Relaxed point defects in In4Al4S5Se3 (Cc)

Each is one defect in a periodic cell, named by the atoms that it adds and removes. Nearby atoms may have rearranged, and its site needn't be the most stable one. Unless it was free, the lattice is the bulk crystal's, which may come from another functional.

S in place of one In atom (Al16In15S21Se12, charge +2, atomic moments summing to 0.6 μB), relaxed in r2SCAN:
64
Lattice="0 -10.414 0 -10.5558 0 -0.0003 2.3369 0 -15.6586" pbc="T T T"
S -5.711 -8.199 -15.345
Se -3.642 -1.853 -14.613
Se 1.258 -7.384 -14.46
Se -0.884 -4.346 -14.453
Se -6.634 -9.965 -14.292
In -5.711 -4.789 -13.881
In 1.248 -2.197 -13.795
In -0.771 -9.116 -13.292
Al 0.298 -5.755 -12.961
Al -2.341 -3.085 -13.043
Al -4.834 -0.62 -12.983
Al -7.834 -8.396 -12.867
S -3.463 -9.614 -11.89
S -6.337 -7.155 -11.784
S -3.579 -4.498 -11.773
S 1.696 -4.485 -11.774
S -6.2 -1.882 -11.746
S -0.984 -1.869 -11.691
S 1.444 -9.727 -11.568
S -0.991 -7.036 -11.581
Al -7.562 -5.789 -10.472
Al -4.895 -3.192 -10.485
Al -2.294 -0.506 -10.446
Al 0.302 -8.322 -10.192
In -3.445 -7.358 -9.796
In -1.339 -4.097 -9.651
In -8.426 -2.218 -9.667
In -6.611 -9.337 -9.559
S -6.307 -4.407 -9.204
S -1.223 -9.499 -9.054
Se -3.523 -1.928 -8.955
Se -8.729 -7.12 -8.831
Se -4.793 -8.299 -6.69
Se -1.746 -6.085 -6.691
Se 0.561 -3.126 -6.749
Se -7.21 -0.656 -6.581
In -6.706 -5.939 -6.246
In -1.665 -0.893 -6.238
In -4.994 -2.81 -6.081
In 0.35 -8.241 -5.838
Al -3.274 -7.171 -5.232
Al -0.602 -4.572 -5.25
Al -8.675 -1.919 -5.215
Al -5.934 -9.683 -5.115
S -4.45 -5.699 -3.994
S -1.978 -3.261 -4.025
S -1.978 -8.449 -3.886
S -9.905 -5.909 -3.919
S -4.634 -0.663 -3.934
S -7.33 -3.156 -3.828
S -9.861 -0.63 -3.76
S -7.164 -8.354 -3.73
Al -3.238 -9.853 -2.669
Al -5.744 -6.904 -2.666
Al -0.756 -1.994 -2.663
Al -8.529 -4.712 -2.644
In -1.787 -6.088 -2.044
In -8.065 -1.51 -1.947
In -4.243 -3.061 -1.796
In -6.867 -9.556 -1.377
S -7.017 -5.659 -1.329
S -2.107 -0.833 -1.319
Se -4.495 -8.41 -1.148
Se -9.87 -3.289 -1.135

Se in place of one Al atom (Al15In16S20Se13, charge +3), relaxed in r2SCAN:
64
Lattice="0 -10.414 0 -10.5558 0 -0.0003 2.3369 0 -15.6586" pbc="T T T"
Se -3.625 -2.005 -14.583
Se -6.221 -9.596 -14.394
In -4.155 -7.301 -14.437
Se 1.826 -7.022 -14.416
Se -0.722 -4.419 -14.351
In -0.32 -9.474 -14.258
In -5.731 -4.236 -13.843
In 1.465 -2.318 -13.722
Al -4.828 -0.596 -13.078
Al -2.231 -3.149 -13.02
Al -7.469 -8.277 -12.855
Al 0.528 -5.79 -12.875
S -0.999 -7.288 -11.977
S -3.572 -9.611 -11.832
S -6.163 -1.911 -11.799
S -0.869 -1.885 -11.75
S 1.658 -9.747 -11.743
S -3.53 -4.502 -11.739
S -6.24 -7.144 -11.36
S 1.584 -4.696 -11.225
Se 0.402 -8.311 -10.552
Al -2.221 -0.507 -10.643
Al -4.769 -3.097 -10.469
In -3.544 -6.962 -9.99
Al -7.384 -5.761 -10.004
In -5.861 -9.947 -9.701
In -1.198 -4.043 -9.539
In -8.362 -2.219 -9.383
S -0.881 -9.571 -9.302
S -6.05 -4.233 -9.025
Se -3.443 -1.725 -8.998
Se -8.382 -6.753 -8
Se -4.635 -8.705 -6.747
Se -1.977 -6.052 -6.71
Se 0.391 -3.147 -6.716
Se -7.275 -0.88 -6.63
In -6.622 -7.005 -6.213
In 0.034 -8.345 -6.121
In -4.952 -3.006 -6.068
In -1.649 -1.02 -5.947
Al -3.39 -7.254 -5.258
Al -5.966 -10.007 -5.165
Al -0.754 -4.631 -5.228
Al -8.749 -2.034 -5.151
S -5.061 -5.888 -4.441
S -7.359 -8.485 -4.194
S 0.575 -5.955 -3.995
S -2.099 -3.312 -3.969
S 0.498 -0.666 -3.889
S -2.12 -8.371 -3.803
S -7.389 -3.236 -3.834
S -4.705 -0.773 -3.794
Al -6.082 -7.162 -2.803
Al -8.725 -4.627 -2.687
Al -3.404 -9.793 -2.61
Al -0.79 -2.034 -2.623
In -9.672 -8.247 -1.991
In -4.317 -2.967 -1.771
In -7.875 -1.108 -1.762
In -2.154 -6.034 -1.743
S -7.484 -6.067 -1.454
S -2.204 -0.811 -1.331
Se -4.665 -8.261 -1.228
Se -9.986 -3.302 -1.115

Se in place of one Al atom (Al15In16S20Se13, charge +1), loosely relaxed in r2SCAN:
64
Lattice="0 -10.414 0 -10.5558 0 -0.0003 2.3369 0 -15.6586" pbc="T T T"
Se -3.465 -1.913 -14.636
Se -6.134 -9.624 -14.516
Se 1.699 -7.057 -14.486
Se -0.763 -4.47 -14.532
In -5.793 -4.218 -13.977
In -1.087 -9.907 -13.865
In -4.032 -7.134 -13.883
In 1.519 -1.628 -13.799
Al -4.781 -0.61 -13.113
Al -7.502 -8.419 -12.986
Al -2.205 -3.182 -13.048
Se 0.587 -5.818 -12.729
S -1.186 -7.568 -12.159
S -8.236 -4.17 -12.194
S -3.433 -9.774 -11.845
S -3.473 -4.549 -11.782
S -6.068 -1.921 -11.847
S -8.76 -9.782 -11.72
S -6.121 -7.201 -11.684
S -0.829 -2.005 -11.696
Al 0.285 -8.446 -10.683
Al -7.4 -5.64 -10.659
Al -4.784 -3.211 -10.503
Al -2.156 -0.628 -10.464
In -3.055 -7.44 -9.855
In -8.319 -2.264 -9.718
In -6.826 -9.157 -9.478
In -1.337 -4.206 -9.539
Se -9.034 -6.846 -9.353
S -0.955 -9.611 -9.21
S -6.214 -4.388 -9.221
Se -3.397 -2.012 -8.959
Se 0.412 -3.219 -6.656
Se -4.842 -8.447 -6.639
Se -7.222 -0.867 -6.601
Se -2.032 -6.029 -6.545
In -1.598 -0.925 -6.084
In 0.154 -8.136 -6.018
In -6.982 -6.256 -5.97
In -5.092 -3.021 -5.896
Al -8.705 -2.037 -5.16
Al -6.038 -9.833 -5.118
Al -3.492 -7.248 -5.108
Al -0.785 -4.603 -5.119
S -7.388 -8.494 -3.88
S 0.54 -5.929 -3.874
S -2.063 -3.153 -3.924
S -9.93 -0.596 -3.913
S -2.126 -8.504 -3.803
S -4.737 -5.87 -3.815
S -7.378 -3.304 -3.845
S -4.799 -0.776 -3.815
Al -3.434 -9.909 -2.606
Al -6.051 -7.232 -2.586
Al -8.694 -4.616 -2.599
Al -0.622 -1.929 -2.641
In -7.501 -0.978 -1.868
In -9.647 -7.927 -1.663
In -2.506 -6.477 -1.733
In -3.361 -3.334 -1.427
S -7.503 -6.058 -1.306
S -2.125 -0.845 -1.327
Se -4.632 -8.47 -1.06
Se -9.966 -3.267 -1.083

Se in place of one Al atom (Al15In16S20Se13, charge +2, atomic moments summing to 0.6 μB), loosely relaxed in r2SCAN:
64
Lattice="0 -10.414 0 -10.5558 0 -0.0003 2.3369 0 -15.6586" pbc="T T T"
Se -3.507 -1.953 -14.571
Se -5.963 -9.471 -14.522
Se 1.795 -7.035 -14.463
In -3.936 -7.263 -14.408
Se -0.714 -4.374 -14.33
In -0.291 -9.487 -13.986
In -5.587 -4.244 -13.836
In 1.584 -2.212 -13.604
Al -4.76 -0.558 -13.096
Al -7.424 -8.337 -12.992
Al -2.168 -3.095 -12.958
Al 0.523 -5.79 -12.889
S -8.631 -9.926 -11.989
S -1.071 -7.192 -11.972
S -6.101 -1.934 -11.884
S -3.587 -9.627 -11.749
S -3.497 -4.471 -11.726
S -0.857 -1.828 -11.631
S -6.251 -7.162 -11.425
S 1.596 -4.668 -11.277
Se 0.179 -8.339 -10.504
Al -4.772 -3.09 -10.463
Al -2.277 -0.506 -10.494
Al -7.408 -5.775 -10.066
In -3.55 -7.052 -10.006
In -6.411 -9.706 -9.851
In -1.225 -4.109 -9.533
In -8.339 -2.177 -9.498
S -1.186 -9.395 -9.148
S -6.127 -4.214 -9.068
Se -3.447 -1.84 -8.923
Se -8.339 -6.882 -8.089
Se -4.618 -8.719 -6.767
Se -1.984 -6.057 -6.693
Se 0.396 -3.17 -6.72
Se -7.29 -0.895 -6.631
In -6.612 -6.979 -6.232
In 0.042 -8.362 -6.129
In -4.975 -3.008 -6.104
In -1.636 -1.027 -5.962
Al -3.384 -7.288 -5.25
Al -5.97 -10.006 -5.195
Al -0.762 -4.632 -5.222
Al -8.75 -2.056 -5.151
S -5.05 -5.905 -4.425
S -7.376 -8.487 -4.224
S 0.528 -5.962 -3.959
S -2.113 -3.326 -3.964
S -7.396 -3.287 -3.855
S 0.509 -0.687 -3.877
S -2.115 -8.387 -3.787
S -4.717 -0.778 -3.821
Al -6.101 -7.192 -2.806
Al -8.74 -4.644 -2.681
Al -3.416 -9.809 -2.62
Al -0.802 -2.045 -2.623
In -9.646 -8.259 -1.883
In -7.845 -1.171 -1.756
In -2.11 -5.971 -1.719
In -4.323 -2.93 -1.695
S -7.496 -6.088 -1.454
S -2.22 -0.827 -1.335
Se -4.696 -8.295 -1.247
Se -10.007 -3.323 -1.112

Se in place of one In atom (Al16In15S20Se13, charge +3), loosely relaxed in r2SCAN:
64
Lattice="0 -10.414 0 -10.5558 0 -0.0003 2.3369 0 -15.6586" pbc="T T T"
Se -3.512 -2.161 -14.662
Se -6.294 -9.846 -14.596
Se 1.121 -7.631 -14.512
Se -0.761 -4.464 -14.467
Se -5.738 -6.361 -14.333
In 1.431 -2.126 -14.294
In -5.212 -3.957 -13.634
Al -4.673 -0.549 -13.298
In -0.709 -8.911 -13.063
Al -7.689 -8.651 -13.108
Al 0.504 -5.771 -12.978
Al -2.074 -3.227 -12.955
S -3.035 -9.677 -12.213
S -6.19 -7.248 -12.082
S -5.975 -1.999 -12.051
S -8.526 -4.511 -11.969
S 1.437 -9.825 -11.752
S -3.471 -4.562 -11.745
S -0.769 -2.024 -11.602
S -0.767 -6.915 -11.451
Al -7.312 -5.826 -10.634
Al -4.752 -3.16 -10.497
Al -2.068 -0.549 -10.524
Al 0.554 -8.359 -10.236
In -8.412 -2.423 -9.726
In -3.203 -7.47 -9.34
S -6.139 -4.437 -9.303
In -1.377 -4.012 -9.3
In -6.352 -9.627 -9.14
S -1.003 -9.537 -9.121
Se -3.559 -1.7 -9.056
Se -8.356 -7.244 -8.977
Se 0.486 -3.216 -6.792
Se -4.822 -8.445 -6.672
Se -1.964 -6.089 -6.639
Se -7.186 -0.826 -6.625
In 0.158 -8.339 -5.945
In -7.051 -6.153 -5.891
In -5.09 -3.131 -5.92
In -1.782 -0.946 -5.948
Al -0.683 -4.616 -5.242
Al -8.731 -2.017 -5.226
Al -5.982 -9.837 -5.108
Al -3.425 -7.24 -5.14
S -9.9 -5.927 -3.996
S -1.993 -3.254 -4.015
S -7.293 -8.477 -3.872
S -2.06 -8.499 -3.855
S -7.361 -3.257 -3.916
S -4.643 -0.733 -3.884
S -9.966 -0.647 -3.923
S -4.699 -5.898 -3.848
Al -8.647 -4.625 -2.652
Al -3.355 -9.846 -2.556
Al -0.694 -2.006 -2.636
Al -5.936 -7.271 -2.512
In -9.625 -8.172 -1.954
In -4.195 -3.101 -1.981
In -7.635 -0.998 -1.911
In -2.419 -6.26 -1.824
S -7.395 -5.968 -1.315
S -2.12 -0.866 -1.316
Se -9.868 -3.258 -1.119
Se -4.528 -8.451 -0.992

Se in place of one In atom (Al16In15S20Se13, charge +1), loosely relaxed in r2SCAN:
64
Lattice="0 -10.414 0 -10.5558 0 -0.0003 2.3369 0 -15.6586" pbc="T T T"
Se 1.448 -7.414 -14.597
Se -6.237 -9.853 -14.544
Se -0.777 -4.384 -14.464
Se -3.517 -2.033 -14.499
Se -5.592 -6.285 -14.291
In 1.316 -2.008 -14.117
In -0.691 -9.435 -13.819
In -5.137 -3.911 -13.602
Al -7.61 -8.552 -13.124
Al 0.463 -5.86 -13.063
Al -4.805 -0.541 -13.043
Al -2.044 -3.177 -12.892
S -6.127 -7.117 -12.064
S -6.06 -2.144 -11.951
S -8.706 -4.509 -11.914
S -0.834 -7.186 -11.782
S -8.74 -9.847 -11.681
S -3.52 -9.726 -11.723
S -3.427 -4.544 -11.702
S -0.804 -1.934 -11.535
Al -7.404 -5.794 -10.647
Al 0.501 -8.455 -10.483
Al -4.758 -3.238 -10.39
Al -2.195 -0.558 -10.41
In -3.069 -7.436 -9.815
In -8.5 -2.388 -9.808
In -6.53 -9.551 -9.467
S -6.212 -4.483 -9.255
In -1.239 -4.163 -9.343
S -0.981 -9.534 -9.157
Se -8.514 -7.243 -9.087
Se -3.455 -1.956 -8.881
Se -4.783 -8.415 -6.694
Se 0.498 -3.217 -6.696
Se -1.937 -6.051 -6.586
Se -7.216 -0.806 -6.612
In 0.18 -8.233 -5.981
In -6.946 -6.249 -5.98
In -5.189 -3.095 -6.044
In -1.676 -0.931 -5.953
Al -5.956 -9.804 -5.153
Al -0.692 -4.61 -5.155
Al -8.698 -1.997 -5.167
Al -3.412 -7.243 -5.139
S -1.992 -3.213 -3.96
S -7.288 -8.474 -3.899
S -9.941 -5.911 -3.872
S -4.691 -5.876 -3.868
S -7.348 -3.251 -3.862
S -4.625 -0.728 -3.937
S -9.939 -0.632 -3.863
S -2.039 -8.476 -3.83
Al -3.356 -9.845 -2.594
Al -5.939 -7.246 -2.564
Al -8.641 -4.599 -2.598
Al -0.673 -1.989 -2.583
In -4.229 -3.071 -1.993
In -7.625 -0.979 -1.852
In -9.576 -8.165 -1.798
In -2.447 -6.28 -1.742
S -7.344 -5.946 -1.307
S -2.131 -0.836 -1.316
Se -9.845 -3.225 -1.053
Se -4.59 -8.483 -1.048

Se in place of one In atom (Al16In15S20Se13, charge +2, atomic moments summing to 0.6 μB), loosely relaxed in r2SCAN:
64
Lattice="0 -10.414 0 -10.5558 0 -0.0003 2.3369 0 -15.6586" pbc="T T T"
Se -6.321 -9.943 -14.551
Se 1.308 -7.581 -14.555
Se -3.57 -2.142 -14.575
Se -0.779 -4.451 -14.503
Se -5.669 -6.358 -14.331
In 1.365 -2.059 -14.234
In -5.198 -3.984 -13.595
In -0.675 -9.238 -13.422
Al -7.642 -8.644 -13.096
Al 0.456 -5.868 -13.062
Al -4.796 -0.606 -13.125
Al -2.075 -3.238 -12.956
S -6.155 -7.215 -12.075
S -3.364 -9.742 -11.957
S -8.639 -4.565 -11.974
S -6.054 -2.15 -11.956
S 1.651 -9.862 -11.675
S -0.842 -7.135 -11.686
S -3.436 -4.598 -11.724
S -0.812 -1.942 -11.657
Al -7.385 -5.854 -10.655
Al -2.182 -0.585 -10.488
Al 0.478 -8.434 -10.369
Al -4.757 -3.272 -10.423
In -8.48 -2.49 -9.801
In -3.237 -7.546 -9.748
In -1.233 -4.068 -9.354
In -6.542 -9.536 -9.283
S -6.194 -4.531 -9.277
S -1.049 -9.562 -9.158
Se -8.514 -7.233 -9.027
Se -3.472 -1.923 -8.959
Se -4.794 -8.381 -6.686
Se 0.499 -3.174 -6.718
Se -1.925 -6.018 -6.613
Se -7.182 -0.777 -6.598
In 0.162 -8.227 -5.99
In -6.955 -6.164 -5.924
In -5.091 -3.044 -5.925
In -1.693 -0.916 -5.936
Al -0.674 -4.577 -5.176
Al -8.696 -1.97 -5.179
Al -5.948 -9.765 -5.124
Al -3.402 -7.196 -5.149
S -1.98 -3.203 -3.954
S -2.028 -8.451 -3.859
S -7.257 -8.422 -3.862
S -9.901 -5.887 -3.919
S -7.336 -3.219 -3.87
S -4.624 -0.674 -3.885
S -9.935 -0.602 -3.874
S -4.664 -5.839 -3.85
Al -3.326 -9.791 -2.564
Al -8.627 -4.582 -2.608
Al -0.664 -1.963 -2.591
Al -5.896 -7.211 -2.516
In -4.216 -3.03 -1.975
In -9.575 -8.184 -1.931
In -7.609 -0.967 -1.86
In -2.369 -6.226 -1.802
S -7.333 -5.908 -1.292
S -2.102 -0.802 -1.302
Se -9.831 -3.203 -1.068
Se -4.496 -8.4 -0.995

Al in place of one S atom (Al17In16S19Se12, charge +1), relaxed in r2SCAN:
64
Lattice="0 -10.414 0 -10.5558 0 -0.0003 2.3369 0 -15.6586" pbc="T T T"
Se -0.525 -4.06 -14.706
Se 1.739 -7.019 -14.585
Se -3.505 -1.93 -14.542
Se -6.27 -9.819 -14.286
In -4.293 -7.471 -14.098
In 1.349 -1.709 -14.123
In -5.813 -4.286 -13.977
In -0.871 -8.179 -13.592
Al 0.62 -5.423 -13.102
Al -2.042 -3.154 -13.122
Al -7.713 -8.387 -12.977
Al -4.709 -0.654 -12.93
S -8.277 -4.367 -11.996
S -3.138 -4.823 -11.91
S 1.188 -9.447 -11.848
S -3.417 -9.765 -11.653
S -5.784 -2.211 -11.713
S -0.733 -1.997 -11.676
S -6.21 -7.414 -11.61
Al -1.164 -6.095 -11.294
Al -7.365 -5.823 -10.54
Al -4.485 -3.556 -10.462
Al -2.084 -0.679 -10.441
Al 0.058 -8.203 -10.286
In -7.985 -2.332 -9.85
In -7.085 -9.405 -9.571
In -3.231 -7.694 -9.461
In -0.783 -3.942 -9.51
S -6.002 -4.619 -9.2
S -1.043 -9.693 -9.004
Se -8.834 -6.986 -9
Se -3.073 -2.349 -8.953
Se 0.376 -3.27 -6.769
Se -4.839 -8.527 -6.734
Se -1.988 -6.105 -6.673
Se -7.254 -0.921 -6.63
In -6.939 -6.263 -6.072
In 0.196 -8.262 -5.961
In -1.81 -1.006 -5.961
In -5.108 -3.135 -5.892
Al -6.041 -9.891 -5.177
Al -3.455 -7.308 -5.219
Al -0.787 -4.665 -5.204
Al -8.758 -2.085 -5.223
S -7.364 -8.495 -4.004
S -4.717 -5.925 -3.95
S -2.097 -8.536 -3.895
S 0.527 -5.973 -3.925
S -7.412 -3.326 -3.901
S -2.087 -3.328 -3.94
S -4.734 -0.765 -3.884
S 0.537 -0.725 -3.935
Al -6.013 -7.263 -2.667
Al -3.394 -9.876 -2.624
Al -8.692 -4.693 -2.647
Al -0.75 -2.059 -2.634
In -9.537 -8.286 -1.863
In -2.406 -6.218 -1.894
In -4.329 -2.958 -1.755
In -7.733 -1.088 -1.822
S -7.461 -6.099 -1.38
S -2.164 -0.859 -1.337
Se -4.652 -8.492 -1.129
Se -9.902 -3.284 -1.112

Al in place of one S atom (Al17In16S19Se12, charge +3), relaxed in r2SCAN:
64
Lattice="0 -10.414 0 -10.5558 0 -0.0003 2.3369 0 -15.6586" pbc="T T T"
Se 1.599 -7.108 -14.578
Se -6.085 -9.515 -14.5
Se -3.51 -1.789 -14.482
Se -0.854 -4.237 -14.392
In -4.068 -7.2 -14.316
In 1.441 -2.228 -13.987
In -0.605 -9.492 -13.856
In -5.537 -4.092 -13.909
Al -7.54 -8.284 -13.084
Al 0.388 -5.742 -13.056
Al -4.822 -0.465 -12.998
Al -2.188 -2.959 -12.875
S -6.179 -1.874 -11.851
S -0.955 -7.105 -11.779
S -8.793 -9.65 -11.735
S -6.229 -7.016 -11.728
S -3.496 -4.373 -11.662
S 1.637 -4.427 -11.711
S -3.599 -9.577 -11.634
S -0.906 -1.714 -11.478
Al 0.726 -8.007 -10.712
Al -7.518 -5.668 -10.467
Al -4.936 -3.126 -10.462
Al -2.377 -0.479 -10.305
In -3.612 -7.033 -10.054
In -6.523 -9.356 -9.688
In -0.979 -4.289 -9.701
In -8.383 -2.085 -9.729
S -6.322 -4.306 -9.158
Se -8.765 -7.069 -8.899
Se -3.592 -1.98 -8.799
Al -2.595 -10.202 -7.781
Se -4.406 -8.795 -6.802
Se -1.865 -6.137 -6.676
Se 0.51 -3.234 -6.741
Se -7.126 -0.974 -6.677
In -5.019 -3.207 -6.095
In 0.262 -8.316 -5.954
In -7.165 -5.974 -5.858
In -1.356 -1.324 -5.825
Al -5.858 -10.01 -5.225
Al -3.261 -7.347 -5.194
Al -0.654 -4.712 -5.228
Al -8.589 -2.102 -5.192
S -7.214 -8.574 -4.156
S -4.663 -6.012 -4.054
S -1.959 -3.267 -4.053
S -9.851 -5.995 -3.988
S 0.57 -0.728 -4.016
S -7.278 -3.363 -3.87
S -4.577 -0.854 -3.902
S -1.957 -8.533 -3.792
Al -5.942 -7.347 -2.755
Al -3.286 -9.945 -2.623
Al -8.59 -4.707 -2.618
Al -0.641 -2.066 -2.606
In -9.522 -8.29 -1.865
In -4.17 -3.09 -1.789
In -7.501 -1.072 -1.755
In -2.542 -6.304 -1.747
S -7.356 -6.174 -1.424
S -2.082 -0.925 -1.315
Se -4.601 -8.542 -1.166
Se -9.811 -3.301 -1.119

Al in place of one S atom (Al17In16S19Se12, charge -1), loosely relaxed in r2SCAN:
64
Lattice="0 -10.414 0 -10.5558 0 -0.0003 2.3369 0 -15.6586" pbc="T T T"
Se 1.604 -7.133 -14.694
Se -6.128 -9.776 -14.502
Se -3.497 -1.878 -14.496
Se -0.471 -4.064 -14.403
In -5.7 -4.096 -13.941
In -4.436 -7.241 -13.8
In -0.931 -8.969 -13.676
In -8.105 -2.027 -13.508
Al -7.945 -8.756 -13.248
Al 0.608 -5.693 -13.054
Al -1.999 -2.967 -13.001
Al -4.737 -0.564 -12.941
S -6.556 -7.595 -11.769
S -8.488 -4.496 -11.811
Al 1.175 -0.046 -11.792
S -3.519 -9.58 -11.69
S -0.747 -6.866 -11.672
S -3.18 -4.406 -11.724
S -5.927 -1.893 -11.566
S -0.818 -1.503 -11.612
Al -7.397 -5.939 -10.473
Al 0.309 -8.436 -10.351
Al -4.623 -3.301 -10.402
Al -2.303 -0.4 -10.251
In -9.029 -2.366 -9.906
In -7.047 -9.748 -9.679
In -3.485 -7.266 -9.673
In -1.038 -4.452 -9.539
S -5.881 -4.785 -9.273
S -1.322 -9.259 -8.965
Se -8.771 -7.143 -8.893
Se -3.312 -2.044 -8.831
Se -4.769 -8.444 -6.774
Se 0.466 -3.224 -6.663
Se -7.232 -0.876 -6.651
Se -1.963 -6.035 -6.622
In 0.102 -8.312 -6.171
In -6.902 -6.216 -6.178
In -5.155 -3.112 -6.105
In -1.662 -1.012 -6.036
Al -5.969 -9.839 -5.245
Al -3.434 -7.253 -5.193
Al -0.725 -4.618 -5.155
Al -8.691 -2.039 -5.165
S -7.33 -8.469 -4.085
S -9.934 -5.972 -3.986
S -4.713 -5.859 -3.973
S -2.06 -3.25 -3.97
S -4.639 -0.74 -4.006
S -2.049 -8.438 -3.864
S -7.3 -3.282 -3.906
S -9.936 -0.649 -3.892
Al -3.365 -9.842 -2.69
Al -6.006 -7.234 -2.733
Al -8.625 -4.661 -2.717
Al -0.698 -2.009 -2.652
In -9.564 -8.193 -2.006
In -4.155 -2.967 -1.776
In -7.685 -1.102 -1.811
In -2.58 -6.243 -1.718
S -7.42 -6.062 -1.426
S -2.141 -0.814 -1.389
Se -4.667 -8.482 -1.199
Se -9.859 -3.292 -1.199

Al in place of one S atom (Al17In16S19Se12, charge -3), relaxed in r2SCAN:
64
Lattice="0 -10.414 0 -10.5558 0 -0.0003 2.3369 0 -15.6586" pbc="T T T"
Se 1.619 -7.258 -14.658
Se -3.547 -1.958 -14.672
Se -6.017 -9.575 -14.569
Se -0.841 -4.47 -14.516
In -5.808 -4.169 -14.023
In -0.485 -9.53 -13.787
In -3.725 -7.465 -13.731
In 1.384 -2.184 -13.66
Al -7.503 -8.394 -13.138
Al 0.448 -5.892 -13.086
Al -2.242 -3.187 -13.084
Al -4.809 -0.631 -13.134
S -6.171 -6.999 -11.975
S -6.203 -1.942 -11.99
S -3.491 -9.773 -11.85
S -3.626 -4.559 -11.945
S 1.648 -4.478 -11.857
S -8.722 -9.772 -11.849
S -0.813 -7.264 -11.814
S -0.93 -1.975 -11.732
Al -7.445 -5.651 -10.648
Al -4.966 -3.235 -10.631
Al 0.572 -8.495 -10.419
Al -2.224 -0.625 -10.397
In -5.801 -8.854 -9.792
In -1.827 -5.031 -9.782
In 1.409 -1.401 -9.459
S -6.238 -4.421 -9.296
Se -8.449 -7.173 -9.138
Se -3.556 -2.139 -9.098
In -2.828 -8.005 -9.016
Al -0.759 -9.815 -8.653
In 0.265 -8.022 -6.722
Se -4.827 -8.38 -6.555
Se 0.564 -3.372 -6.629
In -1.637 -1.114 -6.563
Se -7.209 -0.817 -6.583
Se -2.078 -5.894 -6.468
In -4.348 -2.794 -6.015
In -7.726 -6.224 -5.943
Al -6.04 -9.809 -5.099
Al -8.642 -2.056 -5.148
Al -3.48 -7.184 -5.027
Al -0.703 -4.604 -5.024
S 0.518 -0.67 -4.024
S -2.063 -8.469 -3.849
S -7.336 -8.445 -3.85
S -4.743 -0.683 -3.785
S -9.935 -5.875 -3.734
S -4.691 -5.816 -3.72
S -2.027 -3.382 -3.706
S -7.329 -3.234 -3.738
Al -3.359 -9.792 -2.59
Al -0.716 -1.93 -2.618
Al -6.018 -7.17 -2.526
Al -8.631 -4.553 -2.477
In -9.673 -8.267 -2.007
In -7.716 -0.938 -1.853
In -2.429 -6.209 -1.78
In -4.304 -2.954 -1.799
S -2.118 -0.752 -1.309
S -7.45 -6.011 -1.22
Se -4.619 -8.441 -1.049
Se -9.869 -3.09 -1.034

Al in place of one S atom (Al17In16S19Se12, charge +2, atomic moments summing to 0.4 μB), relaxed in r2SCAN:
64
Lattice="0 -10.414 0 -10.5558 0 -0.0003 2.3369 0 -15.6586" pbc="T T T"
Se 1.713 -7.063 -14.565
Se -0.608 -4.182 -14.621
Se -3.493 -1.916 -14.49
Se -6.242 -9.805 -14.299
In -4.347 -7.405 -14.171
In 1.347 -1.789 -14.169
In -5.753 -4.187 -14
In -0.975 -8.27 -13.67
Al 0.649 -5.495 -13.101
Al -2.062 -3.148 -13.055
Al -7.687 -8.408 -12.972
Al -4.718 -0.625 -12.898
S 1.23 -9.52 -11.876
S -3.197 -4.795 -11.871
S -8.409 -4.376 -11.894
S -5.833 -2.172 -11.695
S -3.412 -9.727 -11.622
S -6.202 -7.386 -11.618
S -0.735 -2.026 -11.602
Al -1.257 -6.034 -11.14
Al -7.367 -5.822 -10.525
Al -4.536 -3.51 -10.436
Al -2.082 -0.658 -10.432
Al 0.217 -8.264 -10.322
In -8.01 -2.302 -9.752
In -6.964 -9.409 -9.562
In -3.071 -7.716 -9.384
In -0.898 -3.914 -9.367
S -6.023 -4.609 -9.177
S -1.005 -9.646 -9.028
Se -8.827 -7 -8.983
Se -3.124 -2.279 -8.924
Se -4.827 -8.478 -6.811
Se 0.4 -3.288 -6.79
Se -1.982 -6.105 -6.695
Se -7.24 -0.922 -6.672
In 0.207 -8.3 -5.961
In -6.982 -6.217 -6.045
In -5.107 -3.167 -5.916
In -1.823 -0.98 -5.924
Al -6.01 -9.889 -5.243
Al -3.457 -7.292 -5.242
Al -0.776 -4.673 -5.221
Al -8.741 -2.066 -5.243
S -7.328 -8.503 -4.047
S -4.711 -5.915 -3.965
S -2.074 -3.324 -3.971
S -4.693 -0.759 -3.957
S -2.101 -8.528 -3.921
S 0.537 -5.978 -3.944
S -7.419 -3.329 -3.92
S 0.544 -0.726 -3.946
Al -6.002 -7.265 -2.688
Al -8.689 -4.7 -2.657
Al -3.388 -9.881 -2.646
Al -0.748 -2.061 -2.644
In -9.526 -8.297 -1.934
In -2.402 -6.231 -1.919
In -4.333 -2.965 -1.822
In -7.721 -1.094 -1.846
S -7.454 -6.111 -1.394
S -2.173 -0.874 -1.35
Se -4.657 -8.512 -1.149
Se -9.904 -3.292 -1.125
